Relaxed structures: P4/nmm LaOBr(001) on R-3m GaGeTe(0001)

5 cells of LaOBr(001) on 6 of GaGeTe(0001), with [100] along [1-210]; the film is strained by +1.7% and −2.2% in the plane and +0.7% along its normal. The learned potential PET-MAD placed the film on the substrate, for up to three pairs of terminations. DFT then relaxed up to 6 Å on each side of the interface, with the rest of the substrate held and the rest of the film rigid, and the same atoms of each slab alone.

The interface (30 Br, 24 Ga, 24 Ge, 30 La, 30 O and 24 Te atoms), relaxed in r2SCAN+rVV10:
162
Lattice="4.0539 0 0 0 21.0645 0 0 0 57.6" pbc="T T F"
Te 0.008 0.002 6.783
Te 2.035 3.513 6.783
Te 0.008 7.024 6.783
Te 2.035 10.535 6.783
Te 0.008 14.045 6.783
Te 2.035 17.556 6.783
Ga 2.033 1.173 8.039
Ga 0.006 4.684 8.039
Ga 2.033 8.194 8.039
Ga 0.006 11.705 8.039
Ga 2.033 15.216 8.039
Ga 0.006 18.727 8.039
Ge 2.028 1.17 10.463
Ge 0.001 4.681 10.463
Ge 2.028 8.192 10.463
Ge 0.001 11.702 10.463
Ge 2.028 15.213 10.463
Ge 0.001 18.724 10.463
Ge 0 2.341 11.275
Ge 2.027 5.851 11.275
Ge 0 9.362 11.275
Ge 2.027 12.873 11.275
Ge 0 16.384 11.275
Ge 2.027 19.894 11.275
Ga 0 2.341 13.699
Ga 2.027 5.851 13.699
Ga 0 9.362 13.699
Ga 2.027 12.873 13.699
Ga 0 16.384 13.699
Ga 2.027 19.894 13.699
Te 0 0 14.959
Te 2.027 3.511 14.959
Te 0 7.021 14.959
Te 2.027 10.532 14.959
Te 0 14.043 14.959
Te 2.027 17.554 14.959
Te 0 2.341 18.525
Te 2.027 5.851 18.525
Te 0 9.362 18.525
Te 2.027 12.873 18.525
Te 0 16.384 18.525
Te 2.027 19.894 18.525
Ga 0 0 19.785
Ga 2.027 3.511 19.785
Ga 0 7.021 19.785
Ga 2.027 10.532 19.785
Ga 0 14.043 19.785
Ga 2.027 17.554 19.785
Ge 0 0 22.209
Ge 2.027 3.511 22.209
Ge 0 7.021 22.209
Ge 2.027 10.532 22.209
Ge 0 14.043 22.209
Ge 2.027 17.554 22.209
Ge 2.029 1.173 23
Ge 4.052 4.682 23.012
Ge 2.028 8.194 23.024
Ge 4.052 11.704 23.02
Ge 2.029 15.216 23.008
Ge 4.051 18.725 22.995
Ga 2.035 1.18 25.422
Ga 4.046 4.68 25.442
Ga 2.036 15.233 25.436
Ga 4.036 18.733 25.412
Ga 2.032 8.198 25.464
Ga 4.045 11.714 25.457
Te 0.014 2.331 26.69
Te 2.015 5.841 26.709
Te 0.009 9.372 26.733
Te 2.014 12.901 26.707
Te 0.013 16.407 26.69
Te 2.002 19.9 26.658
Br 2.79 3.106 30.335
Br 2.842 7.318 30.328
Br 2.846 11.495 30.331
Br 2.787 15.709 30.337
Br 2.877 19.941 30.369
La 0.803 0.986 31.927
La 0.799 5.2 31.915
La 0.804 9.407 31.912
La 0.8 13.615 31.917
La 0.803 17.829 31.928
O 2.83 0.987 33.125
O 0.797 3.093 33.11
O 2.827 5.199 33.119
O 0.803 7.302 33.106
O 2.831 9.407 33.121
O 0.804 11.513 33.106
O 2.827 13.616 33.119
O 0.797 15.722 33.111
O 2.83 17.828 33.125
O 0.808 19.94 33.117
La 2.827 3.095 34.32
La 2.829 7.304 34.316
La 2.829 11.51 34.316
La 2.826 15.721 34.32
La 2.832 19.94 34.322
Br 0.802 0.982 35.815
Br 0.802 5.195 35.815
Br 0.802 9.408 35.815
Br 0.802 13.62 35.815
Br 0.802 17.833 35.815
Br 2.829 3.088 37.864
Br 2.829 7.301 37.864
Br 2.829 11.514 37.864
Br 2.829 15.727 37.864
Br 2.829 19.94 37.864
La 0.802 0.982 39.362
La 0.802 5.195 39.362
La 0.802 9.408 39.362
La 0.802 13.621 39.362
La 0.802 17.834 39.362
O 2.829 0.982 40.567
O 0.802 3.088 40.562
O 2.829 5.195 40.567
O 0.802 7.301 40.562
O 2.829 9.408 40.567
O 0.802 11.514 40.562
O 2.829 13.621 40.567
O 0.802 15.727 40.562
O 2.829 17.834 40.567
O 0.802 19.94 40.562
La 2.829 3.088 41.766
La 2.829 7.301 41.766
La 2.829 11.514 41.766
La 2.829 15.727 41.766
La 2.829 19.94 41.766
Br 0.802 0.982 43.264
Br 0.802 5.195 43.264
Br 0.802 9.408 43.264
Br 0.802 13.62 43.264
Br 0.802 17.833 43.264
Br 2.829 3.088 45.314
Br 2.829 7.301 45.314
Br 2.829 11.514 45.314
Br 2.829 15.727 45.314
Br 2.829 19.94 45.314
La 0.803 0.984 46.808
La 0.803 5.197 46.808
La 0.803 9.41 46.808
La 0.803 13.623 46.808
La 0.803 17.836 46.808
O 2.834 0.984 48.019
O 0.805 3.089 48.013
O 2.834 5.197 48.019
O 0.805 7.302 48.013
O 2.834 9.41 48.019
O 0.805 11.515 48.013
O 2.834 13.623 48.019
O 0.805 15.727 48.013
O 2.834 17.835 48.019
O 0.805 19.94 48.013
La 2.831 3.088 49.218
La 2.831 7.301 49.218
La 2.831 11.514 49.218
La 2.831 15.727 49.218
La 2.831 19.939 49.218
Br 0.799 0.984 50.809
Br 0.799 5.197 50.809
Br 0.799 9.409 50.809
Br 0.799 13.622 50.809
Br 0.799 17.835 50.809

The strained slab of P4/nmm LaOBr(001) alone (30 Br, 30 La and 30 O atoms), relaxed in r2SCAN+rVV10:
90
Lattice="4.0539 0 0 0 21.0645 0 0 0 33.6" pbc="T T F"
Br 2.825 3.088 6.562
Br 2.826 7.301 6.563
Br 2.826 11.514 6.562
Br 2.826 15.727 6.562
Br 2.825 19.939 6.562
La 0.8 0.981 8.152
La 0.798 5.194 8.153
La 0.798 9.407 8.152
La 0.798 13.62 8.152
La 0.798 17.833 8.152
O 0.799 3.088 9.345
O 0.799 7.301 9.345
O 0.799 11.514 9.345
O 0.8 15.727 9.345
O 0.8 19.94 9.345
O 2.826 0.981 9.357
O 2.826 5.194 9.357
O 2.827 9.407 9.357
O 2.826 13.62 9.357
O 2.826 17.833 9.356
La 2.826 3.088 10.551
La 2.827 7.301 10.551
La 2.826 11.514 10.551
La 2.826 15.727 10.55
La 2.826 19.94 10.551
Br 0.799 0.981 12.052
Br 0.799 5.194 12.052
Br 0.799 9.407 12.052
Br 0.799 13.619 12.052
Br 0.799 17.832 12.052
Br 2.826 3.087 14.101
Br 2.826 7.3 14.101
Br 2.826 11.513 14.101
Br 2.826 15.726 14.101
Br 2.826 19.939 14.101
La 0.799 0.981 15.6
La 0.799 5.194 15.6
La 0.799 9.407 15.6
La 0.799 13.62 15.6
La 0.799 17.833 15.6
O 2.826 0.981 16.805
O 0.799 3.087 16.799
O 2.826 5.194 16.805
O 0.799 7.3 16.799
O 2.826 9.407 16.805
O 0.799 11.513 16.799
O 2.826 13.62 16.805
O 0.799 15.726 16.799
O 2.826 17.833 16.805
O 0.799 19.939 16.799
La 2.826 3.087 18.004
La 2.826 7.3 18.004
La 2.826 11.513 18.004
La 2.826 15.726 18.004
La 2.826 19.939 18.004
Br 0.799 0.981 19.502
Br 0.799 5.194 19.502
Br 0.799 9.407 19.502
Br 0.799 13.619 19.502
Br 0.799 17.832 19.502
Br 2.826 3.087 21.552
Br 2.826 7.3 21.552
Br 2.826 11.513 21.552
Br 2.826 15.726 21.552
Br 2.826 19.939 21.552
La 0.8 0.984 23.045
La 0.8 5.196 23.045
La 0.8 9.409 23.045
La 0.8 13.622 23.045
La 0.8 17.835 23.045
O 2.832 0.983 24.256
O 0.803 3.088 24.25
O 2.832 5.196 24.256
O 0.803 7.301 24.25
O 2.832 9.409 24.256
O 0.803 11.514 24.25
O 2.832 13.622 24.256
O 0.803 15.727 24.25
O 2.832 17.835 24.256
O 0.803 19.939 24.25
La 2.828 3.087 25.455
La 2.828 7.3 25.455
La 2.828 11.513 25.455
La 2.828 15.726 25.455
La 2.828 19.939 25.455
Br 0.796 0.983 27.046
Br 0.796 5.196 27.046
Br 0.796 9.409 27.046
Br 0.796 13.621 27.046
Br 0.796 17.834 27.046
